Relaxed point defects in KTl3In4Te8 (P422)

Each is one defect in a periodic cell, named by the atoms that it adds and removes. Nearby atoms may have rearranged, and its site needn't be the most stable one. Unless it was free, the lattice is the bulk crystal's, which may come from another functional.

Tl in place of one Te atom (In12K3Te23Tl10, charge +3), loosely relaxed in r2SCAN+rVV10:
48
Lattice="0 8.535 7.2471 8.535 0 7.2471 8.535 8.535 -7.2471" pbc="T T T"
Tl 8.579 8.308 -3.638
Te 11.328 7.051 -1.879
Te 6.98 5.846 -1.815
Te 10.065 11.293 -1.822
Tl 4.446 4.221 -0.097
In 8.635 4.39 -0.048
K 8.491 8.583 -0.035
In 12.767 8.561 0.004
In 8.557 12.904 0.034
Te 10.174 5.956 1.728
Te 15.342 11.061 1.742
Te 2.748 1.662 1.799
Te 7.132 2.839 1.82
Te 5.788 7.017 1.801
Te 14.333 7.024 1.777
Te 11.259 10.151 1.782
Te 6.999 11.306 1.772
Te 10.074 14.383 1.865
Tl 1.733 5.076 3.089
Tl 12.859 4.426 3.521
In 8.713 4.455 3.54
Tl 4.786 4.255 3.59
In 12.774 8.56 3.553
In 4.358 8.653 3.596
Tl 8.705 8.656 3.559
In 8.482 12.791 3.631
Tl 12.589 12.882 3.605
In 16.152 11.929 4.202
Te 5.808 1.557 5.42
Te 10.113 2.772 5.358
Te 7.032 5.91 5.362
Te 11.27 7 5.379
Te 2.78 7.139 5.392
Te 14.224 10.074 5.432
Te 5.848 10.188 5.402
Te 10.09 11.308 5.404
Te 15.556 14.369 5.364
In 7.84 3.629 6.702
K 8.563 8.565 7.228
In 4.341 8.68 7.235
Tl 12.916 12.812 7.195
Tl 4.151 4.449 7.25
K 0.085 8.475 7.253
In 12.68 8.458 7.304
Te 5.825 7.034 8.982
Te 11.296 10.155 9.055
In 4.267 8.554 10.761
Tl 8.633 8.783 10.894

Tl in place of one Te atom (In12K3Te23Tl10, charge -1), relaxed in r2SCAN+rVV10:
48
Lattice="0 8.535 7.2471 8.535 0 7.2471 8.535 8.535 -7.2471" pbc="T T T"
Tl 8.558 8.762 -3.645
Te 9.991 11.368 -1.972
Te 11.235 7 -1.856
Te 6.974 5.787 -1.794
Tl 4.434 4.103 -0.111
K 8.589 8.594 -0.058
In 8.538 12.788 -0.057
In 4.355 8.532 -0.036
In 12.732 8.515 0.004
K 17.009 8.564 0.086
Tl 12.899 12.596 0.062
Te 2.741 1.607 1.806
Te 6.987 2.689 1.805
Tl 2.253 5.964 1.834
Te 14.26 6.934 1.778
Te 5.921 7.027 1.773
Te 11.235 10.071 1.849
Te 7.008 11.25 1.806
Te 10.037 14.319 1.813
Te 10.02 5.76 1.862
Te 15.527 11.311 1.853
In 4.247 0.017 3.603
Tl 12.615 4.215 3.574
Tl 8.562 8.4 3.639
In 4.309 8.471 3.605
In 12.802 8.487 3.612
In 8.497 12.805 3.615
Tl 12.806 12.841 3.607
In 8.484 4.195 3.683
Tl 4.458 4.328 3.725
Te 5.744 1.534 5.436
Te 10.005 2.567 5.352
Te 6.935 5.743 5.438
Te 2.739 6.933 5.387
Te 5.772 10.039 5.427
Te 14.314 10.103 5.385
Te 10.021 11.234 5.419
Te 11.299 6.937 5.479
Te 15.362 14.399 5.631
In 4.189 8.507 7.242
K 8.461 8.477 7.231
Tl 12.868 12.717 7.245
In 8.528 12.779 7.247
In 8.782 4.419 7.372
Te 5.752 6.975 9.046
Te 11.242 9.936 9.035
In 8.475 4.762 10.711
Tl 8.529 8.387 11.001

Tl in place of one Te atom (In12K3Te23Tl10, charge -3), relaxed in r2SCAN+rVV10:
48
Lattice="0 8.535 7.2471 8.535 0 7.2471 8.535 8.535 -7.2471" pbc="T T T"
Tl 8.501 8.667 -3.669
Te 6.996 5.803 -1.815
Te 11.28 6.929 -1.822
Te 10.016 11.104 -1.777
In 8.476 4.24 0.016
K 8.573 8.494 0.004
In 12.795 8.508 -0.009
In 8.554 12.732 -0.046
Tl 4.143 4.238 0.146
Te 5.85 7.036 1.749
Te 2.742 1.554 1.849
Te 6.955 2.691 1.81
Te 14.308 6.927 1.789
Te 11.275 10.069 1.838
Te 7.009 11.255 1.84
Te 15.562 11.262 1.809
Te 10.08 14.295 1.786
Te 10.01 5.737 1.879
In 0.253 4.485 3.466
Tl 12.979 12.788 3.506
Tl 8.458 8.376 3.64
In 4.259 8.512 3.581
In 12.821 8.498 3.598
In 8.531 12.824 3.612
In 12.817 17.013 3.609
In 8.445 4.178 3.705
Tl 12.646 4.215 3.747
Tl 4.012 4.27 3.686
Te 5.814 1.475 5.409
Te 10.014 2.681 5.424
Te 6.888 5.798 5.358
Te 2.728 6.975 5.414
Te 5.72 10.092 5.419
Te 14.328 10.095 5.394
Te 10.026 11.26 5.426
Te 11.303 6.997 5.462
Te 15.511 14.298 5.513
Tl 4.433 4.02 7.123
K 8.51 0.003 7.227
K 8.501 8.548 7.214
In 12.825 8.592 7.235
Tl 12.859 12.805 7.222
In 4.233 8.51 7.255
In 8.743 4.61 7.426
Te 5.838 6.974 9.017
Te 11.327 10.174 9.046
Tl 10.529 6.233 9.113
Tl 8.624 8.373 10.823

Tl in place of one Te atom (In12K3Te23Tl10, charge +2, atomic moments summing to 0.5 μB), relaxed in r2SCAN+rVV10:
48
Lattice="0 8.535 7.2471 8.535 0 7.2471 8.535 8.535 -7.2471" pbc="T T T"
Tl 8.569 8.327 -3.668
Te 11.271 7.028 -1.881
Te 10.004 11.304 -1.913
Te 6.965 5.82 -1.797
Tl 4.478 4.14 -0.052
In 8.618 4.362 -0.012
K 8.524 8.572 -0.045
In 12.769 8.56 -0.047
In 8.549 12.899 -0.018
Te 15.475 11.213 1.558
Te 6.992 11.297 1.732
Te 2.719 1.567 1.761
Te 7.101 2.82 1.847
Te 10.125 5.907 1.799
Te 5.78 7.02 1.784
Te 14.324 7.034 1.753
Te 11.267 10.154 1.75
Te 10.043 14.368 1.838
Tl 1.972 4.793 2.691
In 12.768 8.559 3.527
In 8.665 4.373 3.648
Tl 12.801 4.364 3.56
In 4.307 8.622 3.591
Tl 8.62 8.567 3.58
In 8.448 12.789 3.612
Tl 12.53 12.891 3.604
Tl 4.851 4.36 3.776
In 16.088 11.958 4.116
Te 2.74 7.03 5.317
Te 5.794 1.532 5.37
Te 10.124 2.736 5.402
Te 11.267 7.008 5.383
Te 5.82 10.132 5.407
Te 14.225 10.067 5.405
Te 10.046 11.299 5.397
Te 15.477 14.356 5.369
Te 7.097 5.878 5.472
K 0.044 8.505 7.207
In 4.278 8.555 7.177
K 8.527 8.609 7.245
Tl 12.89 12.822 7.213
Tl 4.317 4.3 7.267
In 8.713 4.362 7.311
In 12.686 8.482 7.285
Te 5.779 6.99 8.98
Te 11.267 10.139 9.043
In 4.278 8.548 10.792
Tl 8.571 8.733 10.905

Tl in place of one Te atom (In12K3Te23Tl10, charge -2, atomic moments summing to 0.4 μB), relaxed in r2SCAN+rVV10:
48
Lattice="0 8.535 7.2471 8.535 0 7.2471 8.535 8.535 -7.2471" pbc="T T T"
Tl 8.505 8.725 -3.645
Te 10.022 11.21 -1.85
Te 6.972 5.792 -1.8
Te 11.262 6.954 -1.829
Tl 4.261 4.168 0.027
In 8.494 4.243 0.007
K 8.573 8.53 -0.021
In 12.775 8.509 -0.002
K 17.035 8.539 0.041
In 4.326 8.6 -0.017
Tl 12.972 12.571 -0.015
In 8.555 12.764 -0.049
Te 2.745 1.566 1.83
Te 6.945 2.697 1.802
Tl 2.071 6.205 1.826
Te 14.293 6.928 1.782
Te 5.867 7.038 1.768
Te 11.26 10.061 1.839
Te 7.005 11.255 1.815
Te 15.549 11.264 1.836
Te 10.059 14.315 1.804
Te 10.005 5.743 1.875
Tl 8.498 8.351 3.642
In 4.273 8.516 3.59
In 12.826 8.498 3.601
In 8.502 12.82 3.606
Tl 12.861 12.813 3.56
In 12.801 17.028 3.605
In 8.441 4.179 3.692
Tl 12.641 4.23 3.656
Tl 4.2 4.258 3.701
Te 5.779 1.497 5.414
Te 9.998 2.591 5.362
Te 6.916 5.759 5.411
Te 2.742 6.948 5.388
Te 5.734 10.075 5.429
Te 14.331 10.112 5.38
Te 10.012 11.252 5.418
Te 11.309 6.997 5.474
Te 15.462 14.354 5.56
K 8.494 8.533 7.229
Tl 12.851 12.799 7.219
In 4.215 8.499 7.251
In 8.808 4.467 7.399
Te 5.798 6.955 9.028
Te 11.314 10.127 9.042
In 8.668 4.587 10.716
Tl 8.609 8.361 10.905

Tl in place of one In atom (In11K3Te24Tl10, charge -2), relaxed in r2SCAN+rVV10:
48
Lattice="0 8.535 7.2471 8.535 0 7.2471 8.535 8.535 -7.2471" pbc="T T T"
Tl 8.752 8.574 -3.622
In 8.563 12.778 -3.588
Te 6.988 5.839 -1.798
Te 11.299 7.027 -1.797
Te 10.086 11.308 -1.716
Tl 4.309 3.987 -0.036
In 8.48 4.249 0
K 8.53 8.557 0.009
In 12.82 8.58 -0.009
In 8.486 12.881 0.047
Te 6.955 2.703 1.815
Te 10.004 5.791 1.815
Te 5.759 6.995 1.798
Te 14.36 7.023 1.783
Te 11.303 10.119 1.828
Te 15.563 11.246 1.842
Te 2.663 1.607 1.877
Te 7.017 11.288 1.857
Te 10.116 14.357 1.889
Tl 4.091 4.301 3.592
In 8.462 4.265 3.624
Tl 12.789 4.31 3.588
Tl 8.478 8.526 3.641
In 4.228 8.552 3.641
In 12.833 8.551 3.612
In 8.528 12.834 3.65
Tl 12.762 12.863 3.674
Te 5.874 10.269 5.101
Te 2.611 6.914 5.209
Te 5.774 1.594 5.427
Te 10.03 2.733 5.388
Te 6.938 5.816 5.442
Te 11.293 6.991 5.404
Te 14.322 10.093 5.449
Te 10.028 11.25 5.444
Te 15.525 14.359 5.413
In 8.518 4.268 7.238
Tl 4.541 8.356 7.215
K 0.085 8.524 7.218
In 12.786 8.531 7.245
Tl 12.869 12.749 7.229
Tl 4.324 4.281 7.272
K 8.425 8.521 7.253
Te 10.033 5.797 9.042
Te 11.265 10.111 9.022
Te 5.951 6.754 9.48
In 4.281 8.573 10.794
Tl 8.572 8.438 10.854

Tl in place of one In atom (In11K3Te24Tl10, charge -1, atomic moments summing to 0.6 μB), relaxed in r2SCAN+rVV10:
48
Lattice="0 8.535 7.2471 8.535 0 7.2471 8.535 8.535 -7.2471" pbc="T T T"
Tl 8.678 8.526 -3.616
In 8.524 12.808 -3.603
Te 6.984 5.819 -1.789
Te 11.301 7.016 -1.809
Te 10.05 11.282 -1.778
Tl 4.328 4.066 -0.026
In 8.506 4.25 0.006
K 8.53 8.55 0.009
In 12.807 8.569 0.001
In 8.523 12.828 0.037
Te 6.977 2.703 1.821
Te 10.025 5.793 1.827
Te 5.769 6.987 1.777
Te 14.343 7.011 1.789
Te 11.29 10.122 1.825
Te 7.01 11.265 1.834
Te 15.552 11.251 1.836
Te 2.679 1.636 1.922
Te 10.08 14.352 1.86
In 4.288 0.039 3.588
Tl 4.169 4.326 3.591
In 8.48 4.259 3.632
Tl 12.769 4.318 3.595
In 4.258 8.539 3.615
Tl 8.538 8.496 3.631
In 12.827 8.555 3.606
In 8.508 12.818 3.642
Tl 12.767 12.873 3.63
Te 5.854 10.188 5.221
Te 2.673 6.916 5.261
Te 5.785 1.581 5.442
Te 10.054 2.726 5.399
Te 11.291 6.993 5.401
Te 14.316 10.099 5.437
Te 10.039 11.26 5.429
Te 6.967 5.804 5.457
Te 15.531 14.349 5.464
In 8.54 4.253 7.245
K 0.066 8.537 7.235
Tl 4.351 8.474 7.238
K 8.472 8.52 7.249
In 12.781 8.542 7.237
Tl 12.854 12.742 7.242
Tl 4.344 4.235 7.256
Te 11.272 10.108 9.044
Te 10.048 5.797 9.058
Te 5.889 6.873 9.275
Tl 8.578 8.442 10.867

In in place of one Te atom (In13K3Te23Tl9, charge +1), relaxed in r2SCAN+rVV10:
48
Lattice="0 8.535 7.2471 8.535 0 7.2471 8.535 8.535 -7.2471" pbc="T T T"
K 8.522 8.641 -7.128
Tl 8.63 8.522 -3.559
Te 6.89 5.797 -1.803
Te 11.28 6.997 -1.832
Te 10.062 11.178 -1.656
Tl 4.35 3.93 -0.361
In 8.471 4.256 -0.032
In 12.759 8.535 0.01
K 8.415 8.502 0.056
In 8.537 12.782 0.083
Te 9.988 5.834 1.745
Te 5.104 6.694 1.743
Te 6.877 2.77 1.778
In 2.23 5.529 1.797
Te 14.354 7.007 1.765
Te 11.35 10.162 1.84
Te 6.938 11.237 1.844
Te 15.883 11.617 1.838
Te 2.733 1.633 1.859
Te 10.046 14.323 1.902
Tl 12.7 4.352 3.432
In 4.286 0.026 3.623
In 8.436 4.311 3.55
In 4.038 8.538 3.633
In 12.87 8.547 3.579
Tl 8.737 8.559 3.615
In 8.444 12.8 3.646
Tl 12.835 12.885 3.64
In 0.341 4.475 3.791
Tl 4.288 4.105 4.02
Te 10.001 2.669 5.226
Te 11.216 6.99 5.276
Te 5.735 9.97 5.327
Te 6.995 5.869 5.397
Te 10.015 11.26 5.413
Te 5.827 1.513 5.46
Te 2.626 6.991 5.509
Te 14.312 10.072 5.457
Te 15.586 14.36 5.515
In 8.855 4.502 7.091
In 12.595 8.613 7.127
K 8.431 8.574 7.232
Tl 12.922 12.775 7.161
In 4.204 8.541 7.271
Tl 4.552 4.203 7.378
Te 5.771 6.999 9.048
Te 11.124 10.08 9.021
Tl 8.469 8.552 10.974

In in place of one Te atom (In13K3Te23Tl9, charge +3), relaxed in r2SCAN+rVV10:
48
Lattice="0 8.535 7.2471 8.535 0 7.2471 8.535 8.535 -7.2471" pbc="T T T"
Tl 8.663 8.282 -3.654
Te 11.38 7.016 -1.868
Te 7.029 5.821 -1.798
Te 10.12 11.284 -1.847
Tl 4.459 4.201 -0.07
K 8.554 8.571 -0.058
In 12.821 8.54 0.001
In 4.185 8.415 0.052
In 8.637 12.807 0.054
Tl 12.731 12.899 0.051
Te 10.205 5.941 1.725
Te 15.38 11.035 1.729
Te 2.798 1.603 1.813
Te 7.099 2.885 1.827
Te 5.821 6.978 1.793
Te 14.391 7.006 1.772
Te 11.299 10.122 1.781
Te 7.042 11.256 1.795
Te 10.108 14.352 1.863
Tl 12.909 4.428 3.534
In 8.647 4.546 3.542
In 12.827 8.535 3.546
Tl 4.372 4.322 3.595
In 4.386 8.599 3.598
Tl 8.712 8.644 3.555
In 8.517 12.774 3.641
Tl 12.609 12.835 3.618
In 16.244 11.861 4.187
Te 10.135 2.853 5.343
Te 5.796 1.603 5.423
Te 6.997 5.931 5.39
Te 2.87 7.012 5.392
Te 11.307 6.984 5.362
Te 14.26 10.056 5.432
Te 5.854 10.157 5.403
Te 10.125 11.269 5.404
Te 15.526 14.289 5.45
In 7.891 3.703 6.747
K 0.139 8.464 7.196
In 4.351 8.645 7.242
K 8.602 8.562 7.232
Tl 12.893 12.719 7.247
In 8.686 12.879 7.207
Te 5.88 6.979 8.983
Te 11.327 10.113 9.061
In 9.215 6.15 10.515
In 4.337 8.513 10.776
Tl 8.562 9.182 10.863

In in place of one Te atom (In13K3Te23Tl9, charge -1), loosely relaxed in r2SCAN+rVV10:
48
Lattice="0 8.535 7.2471 8.535 0 7.2471 8.535 8.535 -7.2471" pbc="T T T"
Tl 8.562 8.675 -3.646
Te 11.255 6.977 -1.859
Te 10.017 11.274 -1.893
Te 6.927 5.787 -1.783
Tl 4.275 4.137 -0.054
In 8.492 4.262 0.008
In 12.731 8.52 -0.003
K 8.552 8.556 -0.047
In 8.541 12.776 -0.047
K 17.019 8.524 0.057
Tl 12.916 12.568 0.058
Te 2.727 1.575 1.825
Te 6.933 2.735 1.821
In 2.031 6.11 1.818
Te 14.273 6.933 1.757
Te 5.851 7.043 1.785
Te 6.993 11.254 1.811
Te 15.533 11.252 1.843
Te 10.04 14.309 1.821
Te 9.991 5.777 1.869
Te 11.233 10.064 1.851
Tl 12.655 4.289 3.57
Tl 8.536 8.423 3.643
In 4.285 8.549 3.591
In 12.806 8.478 3.605
In 8.471 12.818 3.622
Tl 12.842 12.822 3.595
In 8.445 4.229 3.692
Tl 4.374 4.347 3.714
Te 5.757 1.518 5.431
Te 9.982 2.576 5.352
Te 2.737 6.96 5.354
Te 5.727 10.092 5.45
Te 14.314 10.096 5.378
Te 10.006 11.267 5.426
Te 6.922 5.751 5.481
Te 11.271 6.988 5.491
Te 15.447 14.376 5.552
In 4.188 8.501 7.248
K 8.441 8.573 7.222
In 12.839 8.588 7.225
Tl 12.894 12.783 7.198
In 8.768 4.359 7.392
Te 5.774 6.963 9.022
Te 11.276 10.103 9.035
In 8.594 4.586 10.737
In 4.28 8.525 10.844
Tl 8.708 8.479 10.936

In in place of one Te atom (In13K3Te23Tl9, charge -3), relaxed in r2SCAN+rVV10:
48
Lattice="0 8.535 7.2471 8.535 0 7.2471 8.535 8.535 -7.2471" pbc="T T T"
Tl 8.51 8.648 -3.669
Te 6.988 5.822 -1.813
Te 11.28 6.943 -1.822
Te 10.003 11.105 -1.774
In 8.476 4.246 0.002
K 8.564 8.506 0.017
In 12.786 8.528 -0.01
In 8.555 12.742 -0.043
Tl 4.015 4.38 0.163
Te 6.941 2.716 1.795
Te 14.299 6.935 1.778
Te 5.847 7.051 1.761
Te 7.011 11.267 1.84
Te 15.563 11.269 1.795
Te 10.081 14.304 1.785
Te 2.742 1.566 1.852
Te 9.994 5.742 1.88
Te 11.282 10.068 1.851
In 0.228 4.455 3.476
Tl 12.958 12.769 3.488
In 4.229 8.504 3.578
In 12.829 8.496 3.604
In 8.522 12.843 3.615
In 12.82 17.026 3.61
In 8.421 4.177 3.7
Tl 3.901 4.318 3.667
Tl 8.445 8.386 3.654
Tl 12.633 4.213 3.787
Te 5.806 1.482 5.421
Te 10.003 2.693 5.427
Te 6.931 5.812 5.406
Te 2.736 6.991 5.44
Te 5.725 10.074 5.404
Te 14.33 10.095 5.397
Te 10.027 11.267 5.41
Te 11.281 7.036 5.468
Te 15.503 14.29 5.502
Tl 4.46 4.062 7.072
K 8.506 8.565 7.216
In 12.813 8.606 7.249
Tl 12.858 12.816 7.226
In 4.24 8.539 7.264
In 8.781 4.593 7.42
Te 5.824 6.979 9.017
In 10.416 6.175 9.146
Te 11.335 10.203 9.054
Tl 8.692 8.306 10.754
K 8.512 8.541 14.435

In in place of one Te atom (In13K3Te23Tl9, charge +2, atomic moments summing to 0.5 μB), relaxed in r2SCAN+rVV10:
48
Lattice="0 8.535 7.2471 8.535 0 7.2471 8.535 8.535 -7.2471" pbc="T T T"
K 8.548 8.588 -7.163
Tl 8.621 8.491 -3.568
Te 6.881 5.8 -1.784
Te 11.274 7.006 -1.831
Te 10.101 11.21 -1.671
Tl 4.463 3.897 -0.353
In 8.501 4.288 -0.019
K 8.396 8.51 0.043
In 12.751 8.527 0.02
In 8.528 12.821 0.061
Tl 12.933 12.787 0.16
In 2.418 5.308 1.716
Te 10.026 5.879 1.743
Te 2.74 1.617 1.839
Te 6.921 2.809 1.822
Te 5.196 6.745 1.754
Te 14.358 7.038 1.791
Te 11.309 10.151 1.828
Te 6.941 11.265 1.819
Te 15.757 11.487 1.842
Te 10.035 14.344 1.895
Tl 12.729 4.415 3.435
In 4.285 0.013 3.619
In 8.504 4.373 3.563
In 4.038 8.555 3.615
Tl 8.742 8.591 3.618
In 12.843 8.562 3.602
In 8.432 12.807 3.645
Tl 12.75 12.883 3.67
In 0.206 4.332 3.768
Tl 4.384 4.081 4.033
Te 10.062 2.702 5.251
Te 11.198 7.004 5.343
Te 5.746 9.972 5.328
Te 7.03 5.895 5.434
Te 14.3 10.105 5.449
Te 10.016 11.283 5.415
Te 15.576 14.365 5.448
Te 5.817 1.511 5.469
Te 2.62 6.975 5.457
In 8.672 4.308 7.099
In 4.205 8.514 7.24
In 12.617 8.639 7.156
Tl 12.905 12.78 7.18
K 8.447 8.607 7.26
Te 5.763 6.993 9.036
Te 11.144 10.138 9.033
Tl 8.435 8.643 10.944

In in place of one Te atom (In13K3Te23Tl9, charge -2, atomic moments summing to 0.4 μB), relaxed in r2SCAN+rVV10:
48
Lattice="0 8.535 7.2471 8.535 0 7.2471 8.535 8.535 -7.2471" pbc="T T T"
Tl 8.525 8.699 -3.652
Te 6.965 5.808 -1.801
Te 11.263 6.974 -1.837
Te 10.017 11.215 -1.848
Tl 4.196 4.221 0.045
In 8.485 4.253 0.005
K 8.563 8.54 -0.013
In 12.766 8.526 0
K 17.025 8.541 0.016
In 4.303 8.601 -0.007
Tl 12.973 12.576 -0.025
In 8.55 12.767 -0.043
Te 2.732 1.575 1.832
Te 6.929 2.717 1.799
Te 14.29 6.931 1.768
Te 5.865 7.053 1.777
Te 7 11.263 1.822
Te 15.549 11.262 1.826
Te 10.057 14.322 1.804
Te 9.994 5.754 1.876
Te 11.26 10.069 1.851
Tl 8.481 8.376 3.65
In 4.258 8.524 3.583
In 12.821 8.483 3.604
In 8.497 12.834 3.612
Tl 12.87 12.811 3.556
In 8.422 4.199 3.688
Tl 4.177 4.331 3.678
Tl 12.641 4.252 3.666
Te 5.781 1.5 5.423
Te 9.984 2.61 5.364
Te 6.916 5.771 5.437
Te 2.732 6.963 5.385
Te 5.712 10.089 5.429
Te 14.322 10.103 5.384
Te 10.009 11.264 5.418
Te 11.291 7.005 5.487
Te 15.465 14.355 5.55
K 8.483 8.554 7.229
Tl 12.866 12.797 7.213
In 4.206 8.51 7.253
In 8.79 4.457 7.391
Te 5.791 6.966 9.028
Te 11.311 10.154 9.044
In 10.498 6.118 9.09
In 8.648 4.556 10.735
In 4.271 8.513 10.849
Tl 8.683 8.386 10.854

In in place of one K atom (In13K2Te24Tl9, charge +2), relaxed in r2SCAN+rVV10:
48
Lattice="0 8.535 7.2471 8.535 0 7.2471 8.535 8.535 -7.2471" pbc="T T T"
Tl 8.655 8.522 -3.68
Te 6.985 5.761 -1.784
Te 11.225 6.927 -1.828
Te 10.053 11.303 -1.789
In 16.23 9.028 -0.208
Tl 4.412 4.165 -0.003
K 8.504 8.51 -0.008
In 12.544 8.555 0.011
In 8.562 12.854 0.054
Tl 12.771 12.879 0.062
Te 14.474 7.17 1.639
Te 2.704 1.521 1.845
Te 6.975 2.626 1.771
Te 5.817 6.956 1.763
Te 7.016 11.275 1.813
Te 10.053 5.668 1.931
Te 11.228 10.123 1.901
Te 15.542 11.247 1.851
Te 10.041 14.386 1.882
Tl 4.221 4.409 3.558
Tl 8.646 8.356 3.622
In 4.346 8.512 3.593
In 12.913 8.618 3.614
Tl 4.388 12.761 3.613
Tl 12.671 12.832 3.647
In 12.76 16.954 3.564
In 8.443 4.071 3.652
In 0.054 4.332 3.669
In 8.533 12.77 3.656
Te 11.402 6.953 5.348
Te 5.533 1.622 5.439
Te 6.966 5.731 5.42
Te 2.782 6.983 5.392
Te 5.791 10.083 5.415
Te 10.094 11.241 5.44
Te 14.35 10.135 5.47
Te 15.671 14.572 5.519
Te 9.776 2.336 5.595
K 8.561 8.508 7.181
In 12.802 8.526 7.234
In 4.234 8.564 7.23
In 8.485 4.298 7.263
Tl 12.816 12.702 7.256
In 8.541 12.758 7.269
Te 10.084 5.792 9.011
Te 5.797 6.974 9.006
Te 11.312 10.09 9.075
Tl 8.732 8.345 10.766

In in place of one Tl atom (In13K3Te24Tl8, charge +2), relaxed in r2SCAN+rVV10:
48
Lattice="0 8.535 7.2471 8.535 0 7.2471 8.535 8.535 -7.2471" pbc="T T T"
Tl 8.309 8.55 -3.611
Te 11.252 7.148 -1.941
Te 10.01 11.278 -1.835
Te 6.812 5.582 -1.621
K 8.487 8.512 -0.003
In 12.765 8.59 -0.035
In 8.528 12.829 0.005
Tl 12.846 12.673 0.101
In 5.11 3.705 0.158
Te 3.028 1.923 1.613
Te 5.617 6.792 1.735
Te 7.259 2.69 1.822
Te 10.129 5.884 1.819
Te 14.292 7.032 1.771
Te 11.24 10.143 1.793
Te 6.943 11.229 1.75
Te 15.525 11.249 1.828
Te 9.918 14.387 1.912
In 4.326 0.197 3.581
Tl 12.686 4.315 3.6
In 4.138 8.464 3.568
Tl 8.653 8.463 3.602
In 12.771 8.586 3.572
In 8.378 12.719 3.619
Tl 12.649 12.965 3.62
In 8.565 4.444 3.685
In 16.963 12.824 3.656
Tl 4.073 4.396 3.767
Te 10.079 11.224 5.312
Te 10.077 2.802 5.395
Te 11.287 6.962 5.355
Te 5.766 10.034 5.388
Te 14.286 10.084 5.422
Te 5.799 1.65 5.456
Te 6.954 5.833 5.495
Te 2.7 6.966 5.481
Te 15.465 14.367 5.481
In 4.301 8.451 7.228
K 8.596 8.483 7.221
In 12.747 8.51 7.195
In 8.814 12.781 7.236
Tl 12.952 12.78 7.214
K 8.546 0.073 7.252
In 8.548 4.262 7.273
Te 11.271 10.098 9.032
Te 10.019 5.799 9.125
Te 5.797 7.04 9.093
Tl 8.549 8.366 10.925

One K vacancy (In24K5Te48Tl18, charge -1), relaxed in r2SCAN+rVV10:
95
Lattice="8.535 8.535 7.2471 -8.535 8.535 7.2471 0 -17.07 7.2471" pbc="T T T"
Tl -0.025 0.007 3.256
In 0.032 -4.252 3.615
Te 1.542 -5.801 5.43
Te -1.536 -2.753 5.423
Te 2.754 -1.543 5.407
Te -2.748 1.541 5.425
Te 1.538 2.758 5.409
Te -1.542 5.798 5.446
K 0 0.001 7.132
In 0.011 -12.842 7.245
K -0.005 -8.544 7.248
In 0.002 -4.266 7.24
Tl 4.253 -4.265 7.231
In -4.274 0.014 7.242
In 4.259 -0.019 7.244
Tl -4.29 4.273 7.222
In 0.027 4.279 7.241
Tl 4.264 4.28 7.223
K -0.004 8.531 7.25
In 4.301 8.532 7.248
In -4.314 8.53 7.251
Te -1.55 -14.332 9.047
Te -2.738 -1.525 9.048
Te -1.522 2.744 9.044
Te 1.529 -11.281 9.065
Te -2.738 -10.08 9.053
Te 2.739 -6.994 9.059
Te -1.53 -5.793 9.059
Te 1.537 -2.733 9.059
Te 5.794 -1.535 9.068
Te -5.793 1.541 9.079
Te 2.735 1.531 9.06
Te 7.019 2.759 9.051
Te -6.981 5.819 9.063
Te 1.545 5.806 9.082
Te -2.749 7.019 9.065
Te 5.809 6.991 9.056
Te -5.817 10.082 9.057
Te 2.752 10.061 9.069
Tl -4.254 4.299 10.843
In -0.031 -12.803 10.862
In -4.273 -8.569 10.883
Tl -0.033 -8.549 10.868
In 4.276 -8.499 10.881
Tl -4.246 -4.291 10.876
In 0.001 -4.254 10.869
Tl 4.316 -4.274 10.877
In -4.257 0.003 10.875
Tl -0.032 0.012 10.875
In 4.259 0.006 10.872
Tl 8.513 0.008 10.875
In 0.003 4.263 10.87
Tl 4.323 4.279 10.857
In 4.276 8.509 10.87
In -4.274 8.577 10.865
Tl -0.026 8.557 10.875
Tl 4.271 12.788 10.869
Te -5.809 -10.089 12.684
Te 2.75 -10.061 12.673
Te -2.749 -7.016 12.69
Te 5.811 -6.985 12.697
Te -6.984 -5.807 12.674
Te 1.539 -5.799 12.657
Te -1.528 -2.74 12.693
Te 7.014 -2.746 12.686
Te -5.79 -1.546 12.666
Te 2.739 -1.532 12.681
Te -2.738 1.531 12.697
Te 5.796 1.536 12.682
Te 1.53 2.733 12.681
Te -1.535 5.795 12.678
Te 2.738 6.988 12.682
Te -2.736 10.077 12.699
Te 1.518 11.284 12.678
Te -1.55 14.346 12.69
Tl -4.286 -4.283 14.507
In 0.029 -4.27 14.495
Tl 4.259 -4.282 14.495
In -4.271 -0.024 14.504
In 4.262 0.007 14.505
In 0.001 4.273 14.497
Tl 4.256 4.266 14.486
K -0.008 8.54 14.5
In 0.009 12.855 14.492
K 0 -0.004 14.609
Te -1.532 -5.793 16.296
Te 1.547 -2.754 16.331
Te -2.751 -1.538 16.329
Te 2.755 1.541 16.335
Te -1.532 2.764 16.318
Te 1.553 5.804 16.305
Tl -4.264 -4.255 18.111
In -0.03 -4.253 18.125
In 0.032 4.271 18.123
Tl -0.016 0.006 18.49
